Relaxed surfaces of MnZrO5H10F6 (C2)

Miller indices refer to the conventional cell with roughly a = 15.8 Å, b = 7.6 Å, c = 8.9 Å, beta = 122.4°. A slab's termination, or an adsorbate's site, needn't be the most stable one. Unless it was free, the lattice is the bulk crystal's, which may come from another functional.

A (001) slab (12 F, 20 H, 2 Mn, 10 O and 2 Zr atoms), relaxed in RPBE:
46
Lattice="7.4814 0 0 -3.7407 7.7813 0 0 0 23.8474" pbc="T T F"
H 0.631 5.022 7.589
H -0.189 6.308 7.996
O 3.515 0.203 8.062
O -0.154 5.304 8.084
H 2.728 0.405 8.612
H 4.247 0.406 8.675
H 5.57 3.422 8.697
O 5.8 3.251 9.624
O 1.639 3.363 9.617
H 5.913 2.247 9.724
H 1.514 2.38 9.721
F 6.031 0.771 10.047
F 1.403 0.78 10.064
H 2.398 3.575 10.214
Mn -0.013 4.623 10.25
H 4.461 3.724 10.888
F -1.425 6.026 10.895
F 1.389 6.019 10.928
F 3.726 0.686 10.96
O 3.695 4.016 11.432
H 3.727 5.009 11.401
F 3.72 6.66 11.541
Zr 1.866 0.008 11.926
Zr 5.579 0.008 11.927
F -0.021 1.138 12.311
O -0.046 3.782 12.422
H -0.013 2.789 12.452
F 5.13 1.778 12.926
F -0.015 7.112 12.893
F 2.315 1.772 12.958
H 0.72 4.074 12.966
Mn 3.727 3.175 13.603
H -1.343 4.223 13.639
F -2.339 7.018 13.788
F 2.291 7.026 13.805
H -2.227 5.417 14.132
H 2.172 5.55 14.129
O -2.102 4.435 14.236
O 2.058 4.546 14.229
H 1.83 4.376 15.157
H -1.02 7.393 15.242
H 0.498 7.39 15.179
O 3.585 2.494 15.769
O -0.233 7.594 15.791
H 3.548 1.49 15.857
H 4.371 2.774 16.265

A (001) slab with N added as an adsorbate (12 F, 20 H, 2 Mn, 1 N, 10 O and 2 Zr atoms, net moment 5 μB), relaxed in RPBE with the first 31 atoms held:
47
Lattice="7.4814 0 0 -3.7407 7.7813 0 0 0 23.8474" pbc="T T F"
H 0.631 5.022 6.339
H -0.189 6.308 6.746
O 3.515 0.203 6.812
O -0.154 5.304 6.834
H 2.728 0.405 7.362
H 4.247 0.406 7.425
H 5.57 3.422 7.447
O 5.8 3.251 8.374
O 1.639 3.363 8.367
H 5.913 2.247 8.474
H 1.514 2.38 8.471
F 1.403 0.78 8.814
F 6.031 0.771 8.797
H 2.398 3.575 8.964
Mn -0.013 4.623 9
H 4.461 3.724 9.638
F -1.425 6.026 9.645
F 3.726 0.686 9.71
F 1.389 6.019 9.678
O 3.695 4.016 10.182
H 3.727 5.009 10.151
F 3.72 6.66 10.291
Zr 1.866 0.008 10.676
Zr 5.579 0.008 10.677
F -0.021 1.138 11.061
H -0.013 2.789 11.202
O -0.046 3.782 11.172
F -0.015 7.112 11.643
F 2.315 1.772 11.708
F 5.13 1.778 11.676
H 0.72 4.074 11.716
H -1.507 4.102 12.185
Mn 3.74 2.919 12.535
F -2.365 6.94 12.495
F 2.325 6.914 12.479
O 5.17 4.285 12.74
H -2.466 5.27 12.687
O 2.262 4.282 12.818
H 2.415 5.274 12.782
H 1.755 4.056 13.674
N 3.771 2.337 13.919
H 0.775 0.29 13.978
H 6.81 0.615 14.295
O 0.23 0.806 14.608
H 0.614 2.516 14.773
O 0.824 3.488 14.865
H 1.172 3.589 15.764

A (001) slab with N added as an adsorbate (12 F, 20 H, 2 Mn, 1 N, 10 O and 2 Zr atoms, net moment 5 μB), relaxed in RPBE with the first 31 atoms held:
47
Lattice="7.4814 0 0 -3.7407 7.7813 0 0 0 23.8474" pbc="T T F"
H 0.631 5.022 6.339
H -0.189 6.308 6.746
O 3.515 0.203 6.812
O -0.154 5.304 6.834
H 2.728 0.405 7.362
H 4.247 0.406 7.425
H 5.57 3.422 7.447
O 5.8 3.251 8.374
O 1.639 3.363 8.367
H 5.913 2.247 8.474
H 1.514 2.38 8.471
F 1.403 0.78 8.814
F 6.031 0.771 8.797
H 2.398 3.575 8.964
Mn -0.013 4.623 9
H 4.461 3.724 9.638
F -1.425 6.026 9.645
F 3.726 0.686 9.71
F 1.389 6.019 9.678
O 3.695 4.016 10.182
H 3.727 5.009 10.151
F 3.72 6.66 10.291
Zr 1.866 0.008 10.676
Zr 5.579 0.008 10.677
F -0.021 1.138 11.061
H -0.013 2.789 11.202
O -0.046 3.782 11.172
F -0.015 7.112 11.643
F 2.315 1.772 11.708
F 5.13 1.778 11.676
H 0.72 4.074 11.716
H -1.229 4.288 12.374
F 2.328 6.851 12.476
F -2.308 7.02 12.576
H 2.288 5.343 12.734
H -1.909 5.699 12.93
O 1.875 4.436 12.984
H 4.603 1.231 13.076
O -1.593 4.742 13.194
H 3.521 0.198 13.454
Mn 2.703 2.57 13.497
H 5.067 4.202 13.641
O 3.931 1.018 13.802
H 1.328 4.669 13.754
O 4.051 3.564 14.382
N 1.607 2.227 14.468
H 4.52 2.972 14.996

A (001) slab with N added as an adsorbate (12 F, 20 H, 2 Mn, 1 N, 10 O and 2 Zr atoms, net moment 5 μB), relaxed in RPBE with the first 31 atoms held:
47
Lattice="7.4814 0 0 -3.7407 7.7813 0 0 0 23.8474" pbc="T T F"
H 0.631 5.022 6.339
H -0.189 6.308 6.746
O 3.515 0.203 6.812
O -0.154 5.304 6.834
H 2.728 0.405 7.362
H 4.247 0.406 7.425
H 5.57 3.422 7.447
O 5.8 3.251 8.374
O 1.639 3.363 8.367
H 5.913 2.247 8.474
H 1.514 2.38 8.471
F 1.403 0.78 8.814
F 6.031 0.771 8.797
H 2.398 3.575 8.964
Mn -0.013 4.623 9
H 4.461 3.724 9.638
F -1.425 6.026 9.645
F 3.726 0.686 9.71
F 1.389 6.019 9.678
O 3.695 4.016 10.182
H 3.727 5.009 10.151
F 3.72 6.66 10.291
Zr 1.866 0.008 10.676
Zr 5.579 0.008 10.677
F -0.021 1.138 11.061
H -0.013 2.789 11.202
O -0.046 3.782 11.172
F -0.015 7.112 11.643
F 2.315 1.772 11.708
F 5.13 1.778 11.676
H 0.72 4.074 11.716
Mn 3.599 3.248 12.231
H -1.486 4.111 12.167
F -2.364 6.909 12.485
F 2.32 7.092 12.502
N 2.507 4.227 12.581
H -2.389 5.34 12.631
O 5.202 4.343 12.722
H 1.396 7.544 13.916
O 3.804 2.468 14.047
H 4.18 1.479 14.207
H -2.007 7 14.323
H 4.428 3.052 14.514
O 4.683 0.208 14.673
H 0.132 7.464 14.883
O -1.601 6.868 15.206
H -2.137 7.409 15.806

A (001) slab with C added as an adsorbate (1 C, 12 F, 20 H, 2 Mn, 10 O and 2 Zr atoms, net moment 2 μB), relaxed in RPBE with the first 31 atoms held:
47
Lattice="7.4814 0 0 -3.7407 7.7813 0 0 0 23.8474" pbc="T T F"
H 0.631 5.022 6.339
H -0.189 6.308 6.746
O 3.515 0.203 6.812
O -0.154 5.304 6.834
H 2.728 0.405 7.362
H 4.247 0.406 7.425
H 5.57 3.422 7.447
O 5.8 3.251 8.374
O 1.639 3.363 8.367
H 5.913 2.247 8.474
H 1.514 2.38 8.471
F 1.403 0.78 8.814
F 6.031 0.771 8.797
H 2.398 3.575 8.964
Mn -0.013 4.623 9
H 4.461 3.724 9.638
F -1.425 6.026 9.645
F 3.726 0.686 9.71
F 1.389 6.019 9.678
O 3.695 4.016 10.182
H 3.727 5.009 10.151
F 3.72 6.66 10.291
Zr 1.866 0.008 10.676
Zr 5.579 0.008 10.677
F -0.021 1.138 11.061
H -0.013 2.789 11.202
O -0.046 3.782 11.172
F -0.015 7.112 11.643
F 2.315 1.772 11.708
F 5.13 1.778 11.676
H 0.72 4.074 11.716
H -1.392 4.104 12.359
Mn 3.594 3.234 12.502
F -2.398 6.988 12.515
H -2.23 5.333 12.833
O 5.337 4.355 12.952
F 2.276 7.411 12.957
C 2.373 4.35 13.099
H 2.296 6.533 13.478
H 1.388 0.181 14.062
H 4.515 1.232 14.054
O 2.341 5.292 14.153
O 3.913 1.948 14.321
H 3.069 1.49 14.586
H 3.139 5.215 14.721
O 1.513 0.67 14.907
H 0.815 1.345 14.892

A (001) slab with C added as an adsorbate (1 C, 12 F, 20 H, 2 Mn, 10 O and 2 Zr atoms, net moment 4 μB), relaxed in RPBE with the first 31 atoms held:
47
Lattice="7.4814 0 0 -3.7407 7.7813 0 0 0 23.8474" pbc="T T F"
H 0.631 5.022 6.339
H -0.189 6.308 6.746
O 3.515 0.203 6.812
O -0.154 5.304 6.834
H 2.728 0.405 7.362
H 4.247 0.406 7.425
H 5.57 3.422 7.447
O 5.8 3.251 8.374
O 1.639 3.363 8.367
H 5.913 2.247 8.474
H 1.514 2.38 8.471
F 1.403 0.78 8.814
F 6.031 0.771 8.797
H 2.398 3.575 8.964
Mn -0.013 4.623 9
H 4.461 3.724 9.638
F -1.425 6.026 9.645
F 3.726 0.686 9.71
F 1.389 6.019 9.678
O 3.695 4.016 10.182
H 3.727 5.009 10.151
F 3.72 6.66 10.291
Zr 1.866 0.008 10.676
Zr 5.579 0.008 10.677
F -0.021 1.138 11.061
H -0.013 2.789 11.202
O -0.046 3.782 11.172
F -0.015 7.112 11.643
F 2.315 1.772 11.708
F 5.13 1.778 11.676
H 0.72 4.074 11.716
H -1.234 4.223 12.147
F -2.35 6.878 12.464
F 2.277 7.068 12.562
H -2.303 5.27 12.758
O -1.883 4.368 12.903
H 2.833 1.378 12.992
H 1.881 5.706 13.159
Mn 4.805 2.635 13.43
O 1.634 4.781 13.494
H 3.846 0.332 13.584
O 3.468 1.209 13.793
H 0.818 4.892 14.007
H 2.842 4.141 14.244
C 5.96 2.104 14.35
O 3.674 3.727 14.697
H 3.341 3.136 15.393

A (001) slab with C added as an adsorbate (1 C, 12 F, 20 H, 2 Mn, 10 O and 2 Zr atoms, net moment 4 μB), relaxed in RPBE with the first 31 atoms held:
47
Lattice="7.4814 0 0 -3.7407 7.7813 0 0 0 23.8474" pbc="T T F"
H 0.631 5.022 6.339
H -0.189 6.308 6.746
O 3.515 0.203 6.812
O -0.154 5.304 6.834
H 2.728 0.405 7.362
H 4.247 0.406 7.425
H 5.57 3.422 7.447
O 5.8 3.251 8.374
O 1.639 3.363 8.367
H 5.913 2.247 8.474
H 1.514 2.38 8.471
F 1.403 0.78 8.814
F 6.031 0.771 8.797
H 2.398 3.575 8.964
Mn -0.013 4.623 9
H 4.461 3.724 9.638
F -1.425 6.026 9.645
F 3.726 0.686 9.71
F 1.389 6.019 9.678
O 3.695 4.016 10.182
H 3.727 5.009 10.151
F 3.72 6.66 10.291
Zr 1.866 0.008 10.676
Zr 5.579 0.008 10.677
F -0.021 1.138 11.061
H -0.013 2.789 11.202
O -0.046 3.782 11.172
F -0.015 7.112 11.643
F 2.315 1.772 11.708
F 5.13 1.778 11.676
H 0.72 4.074 11.716
H 3.232 4.091 11.651
O 2.716 4.222 12.518
F 2.288 6.797 12.468
F -2.294 7.094 12.613
H -1.222 4.182 12.695
H 2.588 5.207 12.699
H -1.901 5.486 13.219
H 4.084 0.376 13.408
Mn 2.772 2.512 13.458
O -1.585 4.597 13.51
H 2.603 0.065 13.698
O 3.349 0.66 13.997
H 4.903 3.8 14.166
C 1.462 2.554 14.32
O 4.132 3.266 14.68
H 4.535 2.622 15.283

A (001) slab with C added as an adsorbate (1 C, 12 F, 20 H, 2 Mn, 10 O and 2 Zr atoms, net moment 2 μB), relaxed in RPBE with the first 31 atoms held:
47
Lattice="7.4814 0 0 -3.7407 7.7813 0 0 0 23.8474" pbc="T T F"
H 0.631 5.022 6.339
H -0.189 6.308 6.746
O 3.515 0.203 6.812
O -0.154 5.304 6.834
H 2.728 0.405 7.362
H 4.247 0.406 7.425
H 5.57 3.422 7.447
O 5.8 3.251 8.374
O 1.639 3.363 8.367
H 5.913 2.247 8.474
H 1.514 2.38 8.471
F 1.403 0.78 8.814
F 6.031 0.771 8.797
H 2.398 3.575 8.964
Mn -0.013 4.623 9
H 4.461 3.724 9.638
F -1.425 6.026 9.645
F 3.726 0.686 9.71
F 1.389 6.019 9.678
O 3.695 4.016 10.182
H 3.727 5.009 10.151
F 3.72 6.66 10.291
Zr 1.866 0.008 10.676
Zr 5.579 0.008 10.677
F -0.021 1.138 11.061
H -0.013 2.789 11.202
O -0.046 3.782 11.172
F -0.015 7.112 11.643
F 2.315 1.772 11.708
F 5.13 1.778 11.676
H 0.72 4.074 11.716
H -1.353 4.046 12.266
F -2.368 6.917 12.494
Mn 3.768 2.942 12.594
F 2.261 7.159 12.633
H -2.282 5.202 12.784
O 5.372 4.233 12.889
O 1.66 4.786 13.033
H 1.803 5.809 12.993
C 2.748 4.174 13.505
H 4.746 0.864 13.94
H -2.145 7.605 14.137
O 4.142 1.556 14.27
H 3.163 4.583 14.447
H 3.331 1.066 14.59
O 1.871 0.227 14.994
H -1.761 7.258 15.597

A (001) slab (24 F, 40 H, 4 Mn, 20 O and 4 Zr atoms), relaxed in r2SCAN+rVV10+U:
92
Lattice="7.4814 0 0 -3.7407 7.7813 0 0 0 31.082" pbc="T T F"
H 0.61 4.999 7.79
H -0.184 6.289 8.238
O 3.535 0.097 8.265
O -0.145 5.283 8.315
H 2.738 0.336 8.772
H 4.245 0.323 8.885
H 5.578 3.404 8.865
H 5.92 2.212 9.849
H 1.551 2.35 9.816
O 5.819 3.211 9.778
O 1.665 3.325 9.765
F 6.027 0.729 10.049
F 1.407 0.735 10.05
H 2.421 3.535 10.359
Mn 0.004 4.553 10.357
F 3.723 0.512 10.917
H 4.498 3.739 10.925
F -1.408 5.935 11.059
F 1.383 5.945 11.058
O 3.72 4.03 11.443
H 3.73 5.015 11.404
F 3.732 6.671 11.44
Zr 1.854 7.75 11.898
Zr -1.885 7.758 11.879
F -0.02 1.078 12.301
H -0.018 2.699 12.41
O -0.013 3.685 12.372
F 5.128 1.787 12.715
F 2.319 1.754 12.78
H 0.795 3.968 12.863
F -0.021 7.175 12.95
H -1.365 4.273 13.3
Mn 3.725 3.131 13.53
F 2.352 6.948 13.68
F -2.404 7.028 13.717
H -2.222 5.435 13.934
O 2.051 4.427 14.001
O -2.066 4.461 13.969
H 2.148 5.413 13.968
H 0.069 7.215 14.579
H 1.428 4.179 14.734
H 0.302 0.324 14.825
H -0.785 3.873 15.215
H 0.092 1.778 15.45
O 3.783 2.27 15.458
O 0.08 3.547 15.528
O 0.044 0.814 15.625
H 3.831 1.306 15.633
O 0.08 7.319 15.555
H -0.785 6.993 15.868
H 4.039 2.76 16.258
H 1.428 6.687 16.349
H 0.069 3.651 16.504
H -2.222 5.431 17.149
H 2.148 5.453 17.115
O -2.066 6.405 17.114
O 2.05 6.438 17.082
F 5.078 3.838 17.366
F 2.351 3.918 17.403
Mn 3.725 7.734 17.553
H -1.364 6.592 17.782
F -0.021 3.689 18.133
H 0.795 6.898 18.22
F 6.06 1.329 18.304
F 1.387 1.296 18.369
H 3.722 0.386 18.673
O -0.013 7.181 18.711
F 3.721 2.007 18.78
Zr 1.854 3.116 19.185
Zr 5.596 3.107 19.203
F 3.732 4.194 19.643
O 3.72 6.835 19.64
H 3.729 5.85 19.678
F -1.408 4.93 20.023
F 1.383 4.921 20.025
F -0.018 2.573 20.167
H -2.983 7.126 20.158
Mn 0.003 6.312 20.726
H 2.42 7.329 20.724
F 5.146 2.348 21.032
F 2.287 2.354 21.033
H 2.178 0.871 21.233
H 5.291 0.733 21.266
O 1.665 7.539 21.318
O -1.663 7.654 21.304
H 0.492 2.76 22.197
H -1.903 7.461 22.217
H -1.014 2.75 22.314
O -0.216 2.987 22.819
H -0.189 4.577 22.845
O -0.147 5.583 22.767
H 0.607 5.864 23.293

A (110) slab (24 F, 40 H, 4 Mn, 20 O and 4 Zr atoms), relaxed in r2SCAN+rVV10+U with the first 36 atoms held:
92
Lattice="8.6338 0 0 -4.2401 7.5616 0 0 0 26.8217" pbc="T T F"
O 4.408 6.284 11.039
O 0.955 4.639 11.112
H 1.801 4.474 11.598
O -0.11 1.877 11.754
Zr 4.05 2.271 11.79
H -2.634 6.168 11.778
Mn -0.933 3.965 11.927
F 4.585 0.345 12.087
H 0.781 1.71 12.14
O -1.739 5.904 12.082
H 3.256 6.808 12.137
H 7.925 1.236 12.2
F 5.889 2.971 12.343
F 3.087 3.957 12.35
H 1.822 7.497 12.455
H -1.372 6.599 12.652
F 2.273 1.463 12.829
O 2.751 7.378 12.775
F 4.209 2.171 13.993
O -0.515 3.776 14.076
H 0.432 3.667 14.334
H -0.976 2.963 14.398
F -0.881 7.216 14.429
F 0.601 0.659 14.473
H 3.459 4.511 14.479
H 5.71 1.93 14.662
F 1.946 3.32 14.75
O 3.97 5.286 14.759
Mn 3.175 7.232 14.892
Zr 2.434 1.365 15.027
O 6.592 1.758 15.066
H -1.571 4.731 15.247
H 4.814 4.993 15.167
H 0.45 6.767 15.211
O 1.259 6.58 15.746
O -2.246 4.868 15.941
F -1.395 3.719 7.391
H 2.227 4.828 7.593
O 2.605 5.718 7.644
F 3.882 2.498 7.837
H 3.554 5.572 7.798
H 0.11 3.521 7.933
F 6.495 1.389 7.956
F 5.202 5.053 8.115
H -2.182 6.376 8.063
O -1.58 7.144 8.112
O 1.019 3.427 8.331
Mn 2.073 1.55 8.436
H -0.717 6.845 8.496
Zr 5.715 3.131 8.576
H 7.916 0.95 8.663
H 1.524 6.424 8.685
O 0.103 0.81 9.199
H 0.943 3.793 9.234
O 0.795 6.624 9.335
H 0.96 7.533 9.645
F -1.522 3.656 9.947
H -0.043 1.305 10.04
F 5.313 1.638 10.123
F 4.4 3.792 10.221
H 4.451 6.835 10.233
F 2.618 1.819 10.377
H 0.974 5.495 10.61
H 4.307 5.359 10.731
H 6.508 2.009 16.013
H -2.137 5.794 16.24
F 3.851 1.834 16.441
H 1.137 7.054 16.594
F -2.131 7.41 16.601
F 1.137 1.986 16.668
H 1.564 4.981 16.809
F 3.783 7.511 16.86
H 6.435 3.678 17.185
H 1.333 3.556 17.352
O 6.395 2.803 17.646
O 1.558 4.463 17.631
H -1.396 2.673 18.149
Zr 0.774 0.504 18.245
Mn 4.447 2.07 18.401
H 3.072 4.354 18.43
O 5.387 0.204 18.505
F -2.856 6.185 18.749
O 3.936 4.049 18.802
H 0.195 5.08 18.81
H 6.3 0.094 18.86
F 0 2.261 18.862
H 4.538 4.813 18.869
H 0.579 7.003 18.891
F 2.579 1.203 18.962
H -1.162 5.829 19.121
O -0.213 5.794 19.332
F 3.663 7.463 19.408

A (11-1) slab (24 F, 40 H, 4 Mn, 20 O and 4 Zr atoms), relaxed in r2SCAN+rVV10+U with the first 40 atoms held:
92
Lattice="8.6338 0 0 1.1523 8.6692 0 0 0 26.7909" pbc="T T F"
F 3.249 6.083 11.322
O 6.651 4.905 11.381
F 9.177 6.402 11.409
H 6.525 5.865 11.583
O 0.729 3.309 11.697
F 3.8 8.635 11.83
Zr 1.961 7.757 11.988
H 8.851 2.585 12.092
H 1.572 3.42 12.187
H 3.236 4.753 12.288
O 6.435 7.469 12.259
O 4.878 1.797 12.375
H 3.821 3.307 12.436
H 5.824 1.918 12.628
H 7.326 7.647 12.64
O 3.146 3.917 12.793
H 5.836 7.378 13.035
H 4.417 1.499 13.198
F 7.338 1.999 13.164
H 6.631 4.611 13.202
F 8.817 7.999 13.281
F 0.967 0.671 13.522
F 2.496 6.703 13.627
H 2.469 1.013 14.146
O 6.559 4.843 14.148
H 3.973 6.707 14.178
O 3.35 1.201 14.543
H 3.151 4.043 14.464
H 5.407 6.013 14.483
O 4.902 6.868 14.479
H 6.481 3.995 14.635
H 8.151 5.32 14.724
Zr 7.826 0.911 14.811
F 5.994 0.029 14.972
H 3.254 2.077 14.982
H 9.413 6.26 14.981
O 9.046 5.373 15.124
F 0.605 2.268 15.384
O 3.106 3.808 15.428
F 6.543 2.58 15.47
H 1.333 0.813 7.545
F 2.904 6.651 7.517
F 5.15 5.355 8.029
H 7.639 3.415 8.097
O 1.202 1.17 8.431
H 6.705 5.85 8.518
H 8.63 2.388 8.735
O 7.629 6.027 8.808
O 7.919 3.044 8.942
H 1.071 0.368 8.987
H 7.674 6.98 8.974
H 6.37 1.096 9.114
H 2.826 1.693 9.097
Zr 3.602 5.926 9.17
F 1.884 4.796 9.301
O 3.725 1.774 9.472
O 6.366 0.35 9.727
H 3.89 2.719 9.692
F 5.004 7.333 9.681
F 2.306 7.618 9.822
F 4.394 4.209 10.121
H 7.196 0.464 10.264
Mn 8.609 4.705 10.269
Mn 4.462 0.297 10.819
H 5.841 4.608 10.907
F 8.472 0.63 11.108
F 1.276 8.012 15.694
H 3.936 4.112 15.857
Mn 5.314 8.342 15.99
Mn 1.174 3.979 16.517
H 2.615 8.315 16.576
F 5.381 4.441 16.729
F 7.495 1.065 16.996
F 4.8 1.313 17.102
H 6.016 5.93 17.094
O 3.438 8.483 17.088
O 6.204 6.878 17.25
H 2.194 0.712 17.458
F 7.917 3.848 17.502
Zr 6.176 2.723 17.629
H 7.093 6.968 17.646
O 1.866 5.582 17.818
H 8.768 8.33 17.847
H 2.764 5.926 17.873
O 2.129 2.561 18.036
H 1.256 6.333 18.009
H 3.05 2.8 18.329
O 8.667 7.498 18.362
H 1.586 2.599 18.834
F 4.585 3.216 18.766
F 6.927 2.084 19.298
H 8.542 7.788 19.272

A (010) slab (36 F, 60 H, 6 Mn, 30 O and 6 Zr atoms), relaxed in r2SCAN+rVV10+U with the first 56 atoms held:
138
Lattice="8.6693 0 0 -0.2238 13.0718 0 0 0 27.2687" pbc="T T F"
H 1.236 5.653 11.451
H 7.21 7.418 11.451
O 0.677 4.855 11.61
O 7.768 8.217 11.61
Zr 4.223 6.536 11.744
Zr 0 0 11.756
O 3.579 1.674 11.933
O 4.866 11.398 11.933
H 3.022 0.862 12.028
H 5.424 12.209 12.028
F 6.727 0.265 12.249
F 3.942 4.574 12.229
F 4.504 8.498 12.229
F 1.718 12.807 12.249
H 1.161 4.321 12.287
H 7.284 8.751 12.287
H 7.997 5.042 12.853
H 0.448 8.03 12.853
F 0.165 1.172 13.623
H 1.109 2.539 13.612
O 6.001 2.694 13.635
Mn 3.915 2.985 13.621
O 1.691 3.334 13.622
F 5.385 6.41 13.615
F 3.061 6.662 13.615
O 6.755 9.738 13.622
Mn 4.531 10.087 13.621
O 2.445 10.377 13.635
H 7.336 10.533 13.612
F 8.281 11.9 13.623
H 6.669 3.411 13.694
O 7.548 4.934 13.714
H 6.778 5.542 13.702
H 1.667 7.53 13.702
O 0.898 8.138 13.714
H 1.777 9.66 13.694
H 6.427 1.839 13.801
H 2.019 11.233 13.801
H 1.425 3.838 14.425
H 7.021 9.234 14.425
F 6.725 0.323 14.981
F 3.934 4.571 15.009
H 8.568 5.038 15.039
H -0.123 8.034 15.039
F 4.512 8.5 15.009
F 1.72 12.749 14.981
H 2.987 0.883 15.192
H 5.459 12.189 15.192
O 3.546 1.681 15.351
O 4.9 11.391 15.351
Zr 0 0 15.485
Zr 4.223 6.536 15.496
O 0.643 4.862 15.673
O 7.802 8.21 15.673
H 1.201 5.673 15.769
H 7.244 7.398 15.769
F 7.105 0.089 7
F 1.342 12.94 7.006
H 7.112 7.535 7.897
Zr -0.224 13.066 8.101
F 0.102 2.002 8.367
F 8.34 11.044 8.36
O 1.154 5.477 8.828
O 7.254 7.57 8.849
H 0.586 6.255 8.883
H 4.895 1.728 9.108
H 2.043 5.74 9.149
H 3.557 11.35 9.109
H 6.365 7.378 9.244
O 2.571 3.162 9.832
Mn 0.47 3.581 9.771
O 7.059 4.022 9.791
O 1.377 9.034 9.78
Mn 7.975 9.521 9.805
H 2.021 9.768 9.812
O 5.878 9.947 9.839
F 7.45 0.078 9.861
H 6.088 1.077 9.879
O 5.384 1.754 9.939
H 6.416 3.29 9.857
H 3.103 3.999 9.92
H 5.349 9.108 9.933
O 3.057 11.297 9.931
H 2.352 11.974 9.88
F 0.991 12.961 9.861
F 3.671 5.464 9.999
F 4.821 7.635 9.99
H 6.711 4.754 10.345
H 1.732 8.33 10.369
H 2.808 2.635 10.619
H 5.634 10.481 10.62
F 0.25 1.939 11.2
F 8.203 11.121 11.22
H 4.327 1.518 11.31
F 6.212 6.022 11.311
F 2.24 7.073 11.302
H 4.112 11.556 11.319
F 0.296 1.953 16.017
H 3.073 2.204 16.039
F 6.194 6.043 15.965
F 2.242 7.005 15.957
H 5.368 10.867 16.042
F 8.139 11.133 16.037
H 5.005 1.788 16.569
H 3.445 11.306 16.562
H 6.704 4.752 16.938
H 1.739 8.314 16.963
H 3.163 4.02 17.316
F 3.671 5.407 17.266
F 4.725 7.644 17.257
H 5.27 9.028 17.311
F 7.461 0.15 17.372
O 5.393 1.968 17.443
O 2.63 3.159 17.408
Mn 0.444 3.552 17.423
O 5.803 9.885 17.412
O 3.046 11.126 17.431
F 0.986 12.96 17.37
H 6.396 3.308 17.501
O 7.064 4.045 17.513
O 1.382 9.044 17.505
Mn 7.993 9.497 17.457
H 2.051 9.779 17.476
H 2.42 11.858 17.548
H 6.015 1.233 17.568
H 2.043 5.731 18.032
H 3.083 2.634 18.081
H 6.402 7.343 18.137
H 5.357 10.392 18.104
O 1.166 5.505 18.422
H 7.867 6.855 18.372
O 7.286 7.624 18.446
F 0.233 2.033 18.875
F 8.211 11.071 18.869
Zr 8.668 0.009 19.123
H 1.309 5.521 19.374
F 7.127 0.201 20.236
F 1.32 12.926 20.237
